Relaxed surfaces of Mo4Fe4GeSi3 (Pmn21)

Miller indices refer to the conventional cell with roughly a = 7.2 Å, b = 6.9 Å, c = 6.0 Å. A slab's termination, or an adsorbate's site, needn't be the most stable one. Unless it was free, the lattice is the bulk crystal's, which may come from another functional.

A (101) slab (24 Fe, 6 Ge, 24 Mo and 18 Si atoms), relaxed in PBEsol with the first 24 atoms held:
72
Lattice="6.8694 0 0 0 9.4453 0 0 0 27.4482" pbc="T T F"
Ge 5.917 0.968 11.928
Ge 0.952 5.691 11.928
Mo 0.478 3.126 11.96
Mo 6.391 7.848 11.96
Fe 1.302 0.555 12.428
Fe 5.567 5.278 12.428
Fe 4.72 2.798 12.619
Fe 2.15 7.521 12.619
Mo 3.821 0.054 13.035
Mo 3.048 4.776 13.035
Si 2.549 2.276 13.191
Si 4.32 6.999 13.191
Si 6.044 3.898 14.098
Si 0.825 8.62 14.098
Mo 6.391 1.419 14.454
Mo 0.478 6.142 14.454
Fe 1.342 3.363 14.744
Fe 5.527 8.086 14.744
Fe 2.15 0.834 14.9
Fe 4.72 5.556 14.9
Mo 3.967 2.914 15.288
Mo 2.903 7.637 15.288
Si 4.32 0.37 15.52
Si 2.549 5.093 15.52
Ge 0.921 0.135 7.123
Ge 5.948 4.858 7.123
Mo 6.409 2.358 7.705
Mo 0.46 7.081 7.705
Fe 1.316 4.402 7.854
Fe 5.554 9.124 7.854
Fe 2.056 2.019 8.022
Fe 4.813 6.742 8.022
Si 4.198 1.434 8.276
Si 2.671 6.157 8.276
Mo 3.827 3.933 8.431
Mo 3.042 8.656 8.431
Si 0.913 3.044 9.597
Si 5.957 7.766 9.597
Mo 0.494 0.474 9.766
Mo 6.376 5.197 9.766
Fe 5.549 2.421 10.023
Fe 1.321 7.144 10.023
Fe 4.666 0.057 10.21
Fe 2.204 4.779 10.21
Mo 2.97 1.947 10.583
Mo 3.899 6.669 10.583
Si 4.338 4.163 10.883
Si 2.531 8.885 10.883
Ge 0.951 1.911 16.54
Ge 5.919 6.634 16.54
Mo 6.452 4.103 16.666
Mo 0.418 8.826 16.666
Fe 5.594 1.359 17.135
Fe 1.276 6.081 17.135
Fe 2.161 3.735 17.326
Fe 4.708 8.458 17.326
Mo 3.028 0.98 17.646
Mo 3.842 5.703 17.646
Si 4.389 3.157 17.716
Si 2.48 7.88 17.716
Si 6.112 0.019 19.033
Mo 0.389 2.251 18.994
Si 0.757 4.741 19.033
Mo 6.48 6.973 18.994
Fe 5.466 4.183 19.359
Fe 1.403 8.906 19.359
Fe 4.745 1.783 19.507
Fe 2.124 6.505 19.507
Mo 2.971 3.784 19.641
Mo 3.898 8.506 19.641
Si 2.541 1.302 20.146
Si 4.328 6.025 20.146

A (110) slab (24 Fe, 6 Ge, 24 Mo and 18 Si atoms), relaxed in PBEsol:
72
Lattice="6.0183 0 0 0 10.0091 0 0 0 29.0228" pbc="T T F"
Ge 4.527 9.255 7.39
Si 1.652 6.681 7.553
Fe 2.191 8.893 7.684
Mo 3.169 1.509 7.829
Fe 3.949 7.02 8.035
Mo 2.837 4.549 8.202
Fe 1.058 2.907 8.543
Si 1.132 0.608 8.728
Si 4.83 3.152 8.742
Mo 5.847 5.43 8.77
Fe 5.036 0.907 9.148
Mo 0.169 8.241 9.08
Mo 3.12 9.128 9.72
Fe 2.151 6.439 9.823
Si 4.298 6.833 10.222
Mo 2.827 1.969 10.319
Si 1.572 4.3 10.297
Fe 3.844 4.559 10.43
Fe 0.865 0.206 10.962
Mo 5.889 2.622 11.064
Si 4.635 0.441 11.353
Ge 1.448 8.022 11.405
Mo 0.099 5.816 11.625
Fe 5.137 8.31 11.721
Fe 2.112 3.771 12.363
Mo 3.115 6.263 12.45
Si 1.632 1.594 12.621
Ge 4.465 4.069 12.596
Fe 3.855 1.892 12.956
Mo 2.916 9.426 12.992
Mo 5.854 0.063 13.633
Fe 0.859 7.518 13.596
Si 4.637 7.768 13.846
Si 1.297 5.297 13.902
Mo 0.16 2.955 14.206
Fe 5.141 5.617 14.23
Fe 2.132 1.165 14.793
Mo 3.169 3.827 14.817
Si 4.306 1.485 15.12
Si 1.628 9.023 15.177
Mo 2.845 6.719 15.39
Fe 3.869 9.273 15.427
Mo 5.925 7.365 16.031
Fe 0.846 4.89 16.067
Ge 1.456 2.712 16.427
Si 4.641 5.188 16.402
Mo 0.106 0.518 16.573
Fe 5.121 3.011 16.659
Fe 2.127 8.481 17.302
Mo 3.108 0.966 17.398
Ge 4.457 8.769 17.618
Si 1.625 6.341 17.67
Mo 2.88 4.16 17.958
Fe 3.874 6.576 18.06
Fe 0.835 2.223 18.593
Si 4.582 2.482 18.725
Mo 5.836 4.813 18.704
Si 1.289 9.958 18.801
Fe 5.16 0.343 19.199
Mo 0.111 7.663 19.303
Fe 2.027 5.875 19.874
Mo 3.178 8.55 19.943
Mo 2.838 1.352 20.253
Si 1.82 3.63 20.28
Si 4.141 6.174 20.295
Fe 4.067 3.875 20.48
Mo 5.846 2.232 20.821
Fe 0.94 9.771 20.988
Mo 0.16 5.272 21.193
Fe 5.2 7.898 21.339
Si 4.662 0.101 21.47
Ge 1.517 7.536 21.633

A (221) slab (40 Fe, 10 Ge, 40 Mo and 30 Si atoms), relaxed in PBEsol with the first 37 atoms held:
120
Lattice="10.0091 0 0 4.7146 13.0323 0 0 0 25.103" pbc="T T F"
Mo 6.466 7.221 10.653
Si 4.148 8.439 10.731
Si 7.928 5.163 10.776
Ge 5.368 11.894 10.766
Ge 6.708 2.068 10.891
Fe 10.139 4.656 10.853
Fe 7.536 11.156 10.891
Fe 0.921 2.345 11.904
Fe 8.256 8.853 11.933
Si 4.283 5.012 12.013
Si 10.43 8.255 12.049
Si 11.656 11.524 12.022
Si 3.078 1.735 12.058
Mo 12.101 6.331 12.215
Mo 5.61 9.806 12.276
Mo 9.354 12.727 12.28
Mo 8.457 3.217 12.449
Fe 13.83 11.864 12.529
Fe 7.232 0.662 12.626
Fe 6.441 5.334 12.554
Fe 4.54 7.194 12.587
Mo 12.731 9.286 12.719
Mo 5.27 2.809 12.85
Mo 8.914 6.335 12.787
Si 9.443 0.966 13.039
Mo 6.466 12.779 12.961
Ge 10.663 4.42 13.073
Si 7.928 10.721 13.083
Fe 2.821 3.682 13.199
Ge 6.708 7.626 13.198
Fe 10.139 10.215 13.16
Fe 3.541 1.38 14.24
Fe 10.93 7.904 14.212
Si 6.941 4.05 14.33
Si 4.283 10.57 14.321
Si 5.715 0.781 14.356
Si 3.078 7.293 14.366
Si 8.13 3.499 7.286
Si 5.518 10.024 7.303
Si 1.802 0.371 7.39
Si 9.156 6.882 7.419
Fe 5.93 3.945 7.695
Fe 13.334 10.548 7.691
Mo 9.58 1.558 7.926
Fe 11.329 6.94 7.948
Ge 11.444 9.24 7.89
Fe 3.962 0.507 7.96
Fe 1.817 2.626 8.008
Mo 6.97 8.106 7.988
Fe 9.135 9.157 8.016
Mo 3.082 5.052 8.062
Ge 5.322 6.208 8.063
Mo 10.506 11.601 8.091
Si 4.083 2.739 8.184
Si 12.706 12.698 8.207
Mo 10.174 4.637 8.306
Mo 3.797 8.256 8.291
Mo 7.577 11.161 8.298
Mo 6.474 1.678 8.369
Fe 7.604 5.572 8.439
Fe 4.959 12.084 8.375
Fe 8.255 3.293 9.61
Fe 5.652 9.804 9.645
Mo 2.117 0.763 9.92
Si 10.456 2.695 9.853
Mo 5.574 4.246 9.919
Si 11.667 5.972 9.856
Si 7.86 9.228 9.883
Si 9.032 12.485 9.858
Mo 9.389 7.154 9.985
Mo 13.011 10.711 9.97
Fe 4.541 1.672 10.221
Fe 3.882 6.282 10.173
Fe 11.917 8.21 10.175
Fe 11.237 12.808 10.215
Mo 10.243 10.189 10.348
Mo 8.929 0.741 10.417
Mo 2.815 3.701 10.361
Mo 10.809 2.37 14.727
Mo 4.696 5.32 14.705
Mo 12.091 11.876 14.653
Mo 8.233 8.855 14.847
Fe 9.106 4.398 14.906
Fe 6.453 10.832 14.947
Fe 14.483 12.772 14.919
Fe 7.179 6.248 14.972
Mo 8.086 1.81 15.114
Mo 8.93 11.886 15.136
Si 9.434 6.58 15.212
Si 3.227 3.298 15.272
Mo 11.71 5.338 15.265
Mo 5.377 8.364 15.273
Ge 10.579 9.893 15.277
Ge 1.97 0.096 15.386
Fe 5.459 2.722 15.531
Fe 12.82 9.255 15.487
Fe 6.122 0.471 16.681
Fe 3.454 7.006 16.729
Mo 7.22 4.348 16.775
Mo 10.905 7.89 16.809
Mo 4.562 10.865 16.795
Mo 3.54 1.396 16.88
Si 9.585 3.369 16.925
Si 13.053 12.881 16.914
Si 5.72 6.372 16.964
Si 6.942 9.78 17.007
Mo 0.44 1.075 17.075
Fe 1.865 3.325 17.106
Mo 7.966 7.457 17.053
Mo 4.11 4.492 17.161
Fe 9.721 5.595 17.159
Fe 9.193 9.947 17.166
Mo 11.51 10.974 17.229
Fe 7.149 11.982 17.237
Fe 7.791 2.049 17.389
Fe 5.153 8.532 17.517
Si 9.311 12.184 17.717
Si 12.951 9.053 17.84
Ge 11.904 5.643 17.906
Ge 5.568 2.539 17.987

A (111) slab (24 Fe, 6 Ge, 24 Mo and 18 Si atoms), relaxed in PBEsol with the first 28 atoms held:
72
Lattice="9.1328 0 0 3.9659 8.5724 0 0 0 26.0864" pbc="T T F"
Mo 2.251 2.403 10.869
Mo 4.279 0.253 11.14
Ge 3.701 4.559 11.108
Si 6.793 6.694 11.134
Mo 7.062 4.169 11.735
Fe 5.52 8.465 11.718
Fe 8.935 6.214 11.835
Si 9.642 4.059 11.911
Si 6.142 1.791 12.125
Fe 10.683 8.192 12.158
Mo 8.681 1.773 12.401
Fe 5.019 5.965 12.351
Si 3.734 7.771 12.835
Mo 11.384 5.726 12.936
Si 2.827 1.2 13.049
Mo 4.331 3.259 13.198
Mo 6.895 7.276 13.631
Fe 1.586 2.972 13.66
Fe 4.969 0.784 13.789
Ge 9.418 7.117 13.887
Si 6.142 4.87 14.04
Fe 6.745 2.695 14.105
Fe 1.053 0.431 14.241
Mo 8.681 4.631 14.178
Mo 7.418 0.012 14.714
Ge 8.868 2.168 14.952
Si 2.827 4.303 14.978
Mo 4.279 6.435 14.984
Si 6.781 0.29 7.233
Mo 8.358 2.285 7.773
Fe 5.759 2.136 7.921
Fe 8.969 0.022 8.004
Si 10.038 4.333 8.02
Si 4.598 6.43 8.014
Mo 11.2 6.585 8.134
Fe 1.576 2.125 8.425
Mo 3.405 4.172 8.645
Fe 8.959 8.187 8.551
Si 3.775 1.565 8.814
Si 6.75 3.743 9.11
Mo 6.229 8.148 9.185
Mo 8.305 5.867 9.325
Mo 6.869 1.109 9.82
Fe 5.541 5.419 9.806
Fe 8.903 3.264 9.866
Ge 9.405 0.959 10.069
Fe 10.676 5.029 10.214
Mo 3.506 7.048 10.313
Si 10.132 7.258 10.258
Fe 5.033 2.797 10.359
Mo 3.062 1.79 15.631
Fe 10.663 6.073 15.601
Si 5.598 1.674 15.692
Fe 5.015 3.909 15.781
Si 6.213 7.921 15.937
Fe 6.736 5.692 16.075
Fe 10.193 3.531 16.205
Mo 8.77 7.907 16.234
Mo 7.341 3.1 16.732
Si 8.896 5.206 16.776
Mo 0.385 0.709 16.873
Si 11.891 7.363 17.065
Mo 3.162 4.802 17.329
Fe 6.762 0.776 17.424
Fe 4.954 6.781 17.505
Mo 4.473 2.272 17.807
Fe 2.723 0.282 17.944
Si 1.976 2.478 17.954
Fe 9.937 6.763 18.005
Ge 5.646 4.542 18.167
Mo 7.314 6.602 18.182
Ge 4.969 0.039 18.905
